Relaxed structures from a DFT study of VCl4 adsorbed on α-cristobalite SiO2(101) with 4.9 single silanols per nm²

They can include metastable forms and reference structures, such as a clean host or a free molecule. Learned potentials proposed many of the starting structures, and made any amorphous part.

A slab (Cl4H16O64Si32V, net moment 1 μB), relaxed in r2SCAN+rVV10 with the first 40 atoms held:
117
Lattice="12.8567 0 0 -2.0524 12.6918 0 0 0 29" pbc="T T F"
H 7.08 2.814 5
H 3.353 5.987 5
H -0.375 9.16 5
H 8.755 12.333 5
H 1.73 0.184 5.474
H 10.859 3.357 5.474
H 7.132 6.53 5.474
H 3.405 9.703 5.474
O 5.86 1.102 6.332
O 2.133 4.275 6.332
O 11.262 7.448 6.332
O 7.535 10.621 6.332
Si 6.589 2.542 6.355
Si 2.862 5.715 6.355
Si -0.866 8.888 6.355
Si 8.264 12.061 6.355
Si 2.254 0.294 6.843
O 9.267 0.518 6.773
Si 11.383 3.467 6.843
O 5.539 3.691 6.773
Si 7.656 6.64 6.843
O 1.812 6.864 6.773
Si 3.929 9.813 6.843
O 10.941 10.037 6.773
O 0 2.816 6.898
O 9.129 5.989 6.898
O 5.402 9.162 6.898
O 1.675 12.335 6.898
Si 5.232 0.017 7.345
O 2.383 1.84 7.29
Si 1.505 3.19 7.345
O 11.512 5.013 7.29
Si 10.634 6.363 7.345
O 7.785 8.186 7.29
Si 6.907 9.536 7.345
O 4.058 11.358 7.29
O 7.806 2.577 7.414
O 4.078 5.75 7.414
O 0.351 8.923 7.414
O 9.48 12.096 7.414
Si 9.104 1.72 7.853
O 10.408 2.674 7.864
Si 5.373 4.89 7.851
O 6.679 5.843 7.865
Si 1.652 8.065 7.853
O 2.953 9.021 7.864
Si 10.781 11.24 7.856
O -0.773 12.194 7.862
O 5.255 0.657 8.824
O 1.551 3.842 8.815
O 10.634 6.98 8.838
O 6.931 10.167 8.829
O 5.14 4.306 9.336
O 8.908 1.159 9.356
O 1.467 7.492 9.354
O 10.599 10.698 9.368
O 0.097 2.137 10.177
Si 0.876 3.555 10.241
O 1.785 11.654 10.238
Si 4.598 0.393 10.268
O 9.157 5.343 10.279
Si 9.977 6.737 10.291
O 5.507 8.481 10.252
Si 6.274 9.908 10.276
O 3.562 1.581 10.614
O -0.169 4.744 10.574
O 5.248 11.108 10.616
O 9.008 7.972 10.655
Si 9.387 1.352 10.892
Si 5.647 4.481 10.863
Si 1.959 7.684 10.887
Si 11.081 10.898 10.905
O 7.112 3.831 11.028
O 10.871 0.756 11.104
O 3.431 7.077 11.121
O -0.304 10.286 11.136
Si 12.41 1.147 11.348
O 9.498 2.91 11.309
O 5.795 6.041 11.255
O 2.051 9.241 11.294
O -1.665 12.461 11.317
O 5.765 0.423 11.387
O 2.018 3.578 11.381
Si 8.625 4.271 11.38
O 11.168 6.712 11.391
Si 4.983 7.43 11.38
O 7.434 9.939 11.402
Si 1.246 10.636 11.388
Si -0.352 5.881 11.704
O 8.357 0.537 11.835
Si 3.334 2.711 11.756
O 4.606 3.705 11.831
O 0.913 6.866 11.821
Si 8.768 9.11 11.787
O 10.035 10.111 11.85
Si 5.024 12.243 11.753
O -0.258 1.945 12.767
O 8.762 4.983 12.827
O 5.204 8.094 12.849
O 1.472 11.336 12.841
H -0.552 4.061 13.018
O -0.55 5.032 13.121
H 0.615 1.876 13.18
O 2.97 2.006 13.175
H 6.091 8.01 13.223
O 8.421 8.452 13.229
H 2.368 11.278 13.2
O 4.66 11.546 13.178
H 3.334 1.131 13.35
H 5.103 10.723 13.407
H 9.204 4.526 13.552
H 9.057 7.851 13.63
Cl 11.626 7.503 14.5
Cl 1.473 4.914 15.219
V -0.585 5.546 15.236
Cl 10.712 4 15.315
Cl -0.687 6.061 17.341

A slab (Cl4H16O64Si32V, net moment 1 μB), relaxed in r2SCAN+rVV10 with the first 40 atoms held:
117
Lattice="12.8567 0 0 -2.0524 12.6918 0 0 0 29" pbc="T T F"
H 7.08 2.814 5
H 3.353 5.987 5
H -0.375 9.16 5
H 8.755 12.333 5
H 1.73 0.184 5.474
H 10.859 3.357 5.474
H 7.132 6.53 5.474
H 3.405 9.703 5.474
O 5.86 1.102 6.332
O 2.133 4.275 6.332
O 11.262 7.448 6.332
O 7.535 10.621 6.332
Si 6.589 2.542 6.355
Si 2.862 5.715 6.355
Si -0.866 8.888 6.355
Si 8.264 12.061 6.355
Si 2.254 0.294 6.843
O 9.267 0.518 6.773
Si 11.383 3.467 6.843
O 5.539 3.691 6.773
Si 7.656 6.64 6.843
O 1.812 6.864 6.773
Si 3.929 9.813 6.843
O 10.941 10.037 6.773
O 0 2.816 6.898
O 9.129 5.989 6.898
O 5.402 9.162 6.898
O 1.675 12.335 6.898
Si 5.232 0.017 7.345
O 2.383 1.84 7.29
Si 1.505 3.19 7.345
O 11.512 5.013 7.29
Si 10.634 6.363 7.345
O 7.785 8.186 7.29
Si 6.907 9.536 7.345
O 4.058 11.358 7.29
O 7.806 2.577 7.414
O 4.078 5.75 7.414
O 0.351 8.923 7.414
O 9.48 12.096 7.414
Si 1.651 8.063 7.849
Si 9.105 1.718 7.854
O 10.407 2.674 7.863
Si 5.379 4.893 7.853
O 6.679 5.849 7.862
O 2.95 9.024 7.863
Si 10.782 11.237 7.853
O -0.775 12.195 7.863
O 5.224 0.669 8.822
O 1.514 3.838 8.821
O 10.641 7.01 8.823
O 6.931 10.185 8.818
O 1.468 7.469 9.34
O 10.622 10.641 9.347
O 8.909 1.143 9.353
O 5.196 4.325 9.355
O 5.42 8.571 10.234
Si 6.231 9.972 10.249
Si 4.553 0.491 10.272
O 0.014 2.236 10.259
Si 0.827 3.636 10.263
O 9.172 5.382 10.263
Si 9.961 6.797 10.267
O 1.691 11.774 10.297
O 5.23 11.205 10.543
O 3.563 1.714 10.609
O -0.17 4.869 10.576
O 8.953 8.019 10.587
Si 9.375 1.371 10.89
Si 5.659 4.573 10.89
Si 1.928 7.717 10.873
Si 11.05 10.905 10.889
O 10.843 0.763 11.149
O 9.488 2.941 11.24
O 7.12 3.955 11.168
O 5.784 6.148 11.224
O 3.394 7.12 11.163
O 2.045 9.303 11.166
O -0.339 10.298 11.214
O -1.682 12.483 11.179
O 5.726 0.49 11.384
Si 12.389 1.156 11.376
O 1.982 3.661 11.394
Si 8.671 4.324 11.395
O 11.12 6.831 11.396
Si 4.942 7.515 11.377
O 7.377 9.987 11.39
Si 1.213 10.66 11.363
Si -0.409 5.973 11.739
Si 8.71 9.137 11.738
Si 4.99 12.3 11.714
O 8.317 0.591 11.841
Si 3.317 2.83 11.769
O 4.588 3.827 11.845
O 0.859 6.976 11.83
O 9.972 10.145 11.821
O 5.182 8.193 12.837
O -0.23 1.785 12.854
O 8.917 4.977 12.863
O 1.575 11.271 12.868
H 2.532 11.45 12.985
O 4.571 11.534 13.091
H 0.651 1.676 13.236
O 2.951 2.148 13.19
H 9.822 4.93 13.201
O -0.759 5.252 13.154
H 6.082 8.141 13.185
O 8.357 8.426 13.158
H 4.972 10.682 13.297
H -0.265 4.466 13.408
H 8.834 7.629 13.407
H 3.567 1.582 13.672
Cl -1.041 11.485 14.296
Cl 1.794 8.971 14.67
V 0.927 10.926 14.99
Cl 2.217 12.669 15.333
Cl 0.397 10.618 17.069

A slab (Cl4H16O64Si32V, net moment 1 μB), relaxed in r2SCAN+rVV10 with the first 40 atoms held:
117
Lattice="12.8567 0 0 -2.0524 12.6918 0 0 0 29" pbc="T T F"
H 7.08 2.814 5
H 3.353 5.987 5
H -0.375 9.16 5
H 8.755 12.333 5
H 1.73 0.184 5.474
H 10.859 3.357 5.474
H 7.132 6.53 5.474
H 3.405 9.703 5.474
O 5.86 1.102 6.332
O 2.133 4.275 6.332
O 11.262 7.448 6.332
O 7.535 10.621 6.332
Si 6.589 2.542 6.355
Si 2.862 5.715 6.355
Si -0.866 8.888 6.355
Si 8.264 12.061 6.355
Si 2.254 0.294 6.843
O 9.267 0.518 6.773
Si 11.383 3.467 6.843
O 5.539 3.691 6.773
Si 7.656 6.64 6.843
O 1.812 6.864 6.773
Si 3.929 9.813 6.843
O 10.941 10.037 6.773
O 0 2.816 6.898
O 9.129 5.989 6.898
O 5.402 9.162 6.898
O 1.675 12.335 6.898
Si 5.232 0.017 7.345
O 2.383 1.84 7.29
Si 1.505 3.19 7.345
O 11.512 5.013 7.29
Si 10.634 6.363 7.345
O 7.785 8.186 7.29
Si 6.907 9.536 7.345
O 4.058 11.358 7.29
O 7.806 2.577 7.414
O 4.078 5.75 7.414
O 0.351 8.923 7.414
O 9.48 12.096 7.414
Si 5.372 4.891 7.85
Si 1.654 8.066 7.85
Si 10.78 11.236 7.849
Si 9.106 1.719 7.854
O 10.409 2.674 7.866
O 6.681 5.84 7.866
O 2.953 9.025 7.861
O -0.778 12.197 7.864
O 5.271 0.674 8.815
O 1.483 3.817 8.832
O 10.67 6.989 8.832
O 6.929 10.181 8.823
O 5.123 4.314 9.337
O 1.492 7.493 9.348
O 10.595 10.641 9.339
O 8.934 1.15 9.36
O 1.736 11.723 10.209
Si 4.59 0.435 10.252
Si 0.872 3.646 10.311
O 9.208 5.354 10.265
Si 10.016 6.758 10.285
O 5.527 8.5 10.26
Si 6.284 9.93 10.277
O 0.096 2.222 10.406
O 3.58 1.649 10.58
O 8.988 7.965 10.598
O 5.259 11.129 10.625
O -0.134 4.855 10.651
Si 9.386 1.364 10.901
Si 5.658 4.497 10.853
Si 1.984 7.74 10.873
Si 11.093 10.844 10.865
O 7.126 3.844 10.975
O 3.444 7.106 11.132
O -0.284 10.255 11.1
O 10.864 0.765 11.169
O 5.808 6.056 11.243
O 2.128 9.315 11.207
O -1.668 12.419 11.218
O 9.494 2.927 11.292
Si 8.633 4.291 11.336
Si 1.256 10.663 11.344
O 5.747 0.431 11.383
Si 12.413 1.087 11.417
O 2.084 3.685 11.374
O 11.158 6.777 11.426
Si 4.998 7.448 11.384
O 7.461 9.97 11.389
Si 3.355 2.761 11.738
Si 8.769 9.087 11.745
O 8.337 0.571 11.84
Si -0.329 5.989 11.809
O 0.907 7.025 11.829
O 10.061 10.056 11.825
Si 5.013 12.265 11.756
O 4.659 3.711 11.856
O 8.75 5.038 12.779
O 1.46 11.348 12.809
O 5.235 8.098 12.856
O -0.189 1.611 12.975
O 2.93 2.021 13.125
H 0.741 1.832 13.175
H 6.141 8.063 13.191
O 8.412 8.383 13.168
H 2.35 11.286 13.18
O 4.649 11.579 13.185
H 3.299 1.151 13.316
O -0.393 5.357 13.287
H 8.877 7.569 13.387
H 5.116 10.779 13.444
H 11.813 4.679 13.503
H 8.689 4.493 13.569
Cl 8.971 12.052 14.1
Cl 10.513 3.006 14.538
V 11.674 1.197 15.004
Cl 0.818 1.579 15.712
Cl 10.77 0.862 16.944

A slab (Cl4H16O64Si32V, net moment 1 μB), relaxed in r2SCAN+rVV10 with the first 40 atoms held:
117
Lattice="12.8567 0 0 -2.0524 12.6918 0 0 0 29" pbc="T T F"
H 7.08 2.814 5
H 3.353 5.987 5
H -0.375 9.16 5
H 8.755 12.333 5
H 1.73 0.184 5.474
H 10.859 3.357 5.474
H 7.132 6.53 5.474
H 3.405 9.703 5.474
O 5.86 1.102 6.332
O 2.133 4.275 6.332
O 11.262 7.448 6.332
O 7.535 10.621 6.332
Si 6.589 2.542 6.355
Si 2.862 5.715 6.355
Si -0.866 8.888 6.355
Si 8.264 12.061 6.355
Si 2.254 0.294 6.843
O 9.267 0.518 6.773
Si 11.383 3.467 6.843
O 5.539 3.691 6.773
Si 7.656 6.64 6.843
O 1.812 6.864 6.773
Si 3.929 9.813 6.843
O 10.941 10.037 6.773
O 0 2.816 6.898
O 9.129 5.989 6.898
O 5.402 9.162 6.898
O 1.675 12.335 6.898
Si 5.232 0.017 7.345
O 2.383 1.84 7.29
Si 1.505 3.19 7.345
O 11.512 5.013 7.29
Si 10.634 6.363 7.345
O 7.785 8.186 7.29
Si 6.907 9.536 7.345
O 4.058 11.358 7.29
O 7.806 2.577 7.414
O 4.078 5.75 7.414
O 0.351 8.923 7.414
O 9.48 12.096 7.414
Si 9.107 1.719 7.853
O 10.408 2.676 7.863
Si 5.377 4.892 7.855
O 6.68 5.846 7.864
Si 1.651 8.069 7.852
O 2.955 9.02 7.864
Si 10.775 11.237 7.851
O -0.774 12.187 7.866
O 5.259 0.627 8.838
O 1.533 3.825 8.826
O 10.665 6.999 8.825
O 6.928 10.171 8.826
O 10.532 10.666 9.342
O 8.926 1.151 9.352
O 5.183 4.329 9.358
O 1.456 7.522 9.36
O 0.116 2.108 10.222
O 9.196 5.318 10.21
O 5.483 8.496 10.242
Si 4.609 0.374 10.291
Si 0.868 3.542 10.263
Si 9.986 6.732 10.258
Si 6.266 9.916 10.27
O 1.746 11.66 10.267
O 3.595 1.591 10.617
O -0.181 4.723 10.604
O 8.966 7.933 10.598
O 5.247 11.117 10.617
Si 9.4 1.357 10.889
Si 5.655 4.524 10.897
Si 1.917 7.69 10.901
Si 11.041 10.833 10.868
O -0.344 10.195 11.012
O 10.874 0.749 11.13
O 7.13 3.918 11.131
O 3.397 7.098 11.131
O 9.514 2.922 11.275
O 5.764 6.086 11.297
O -1.679 12.387 11.288
O 5.763 0.381 11.42
Si 12.427 1.093 11.373
O 2.026 3.575 11.392
Si 8.676 4.296 11.365
O 11.14 6.727 11.393
Si 4.942 7.472 11.383
O 2.004 9.238 11.375
O 7.431 9.924 11.392
Si 1.169 10.624 11.373
Si -0.398 5.857 11.741
O 8.346 0.579 11.828
Si 3.35 2.716 11.756
O 4.609 3.728 11.842
O 0.875 6.849 11.807
Si 8.74 9.048 11.752
O 10.019 10.036 11.839
Si 5.053 12.235 11.782
O -0.197 1.804 12.824
O 8.895 5.015 12.815
O 5.134 8.178 12.842
O 1.293 11.396 12.801
H 0.706 1.755 13.167
O 3.004 1.994 13.174
H 9.789 4.95 13.178
O -0.72 5.141 13.17
H 6.033 8.171 13.198
O 8.402 8.312 13.165
H 4.863 10.561 13.245
O 4.89 11.524 13.225
H 3.377 1.116 13.317
H -0.401 4.238 13.285
H 8.702 7.402 13.269
H 1.607 10.893 13.562
Cl -0.383 8.526 14.344
Cl 2.431 6.284 14.63
Cl 2.77 9.637 15.222
V 1.402 7.982 15.384
Cl 0.854 7.694 17.422
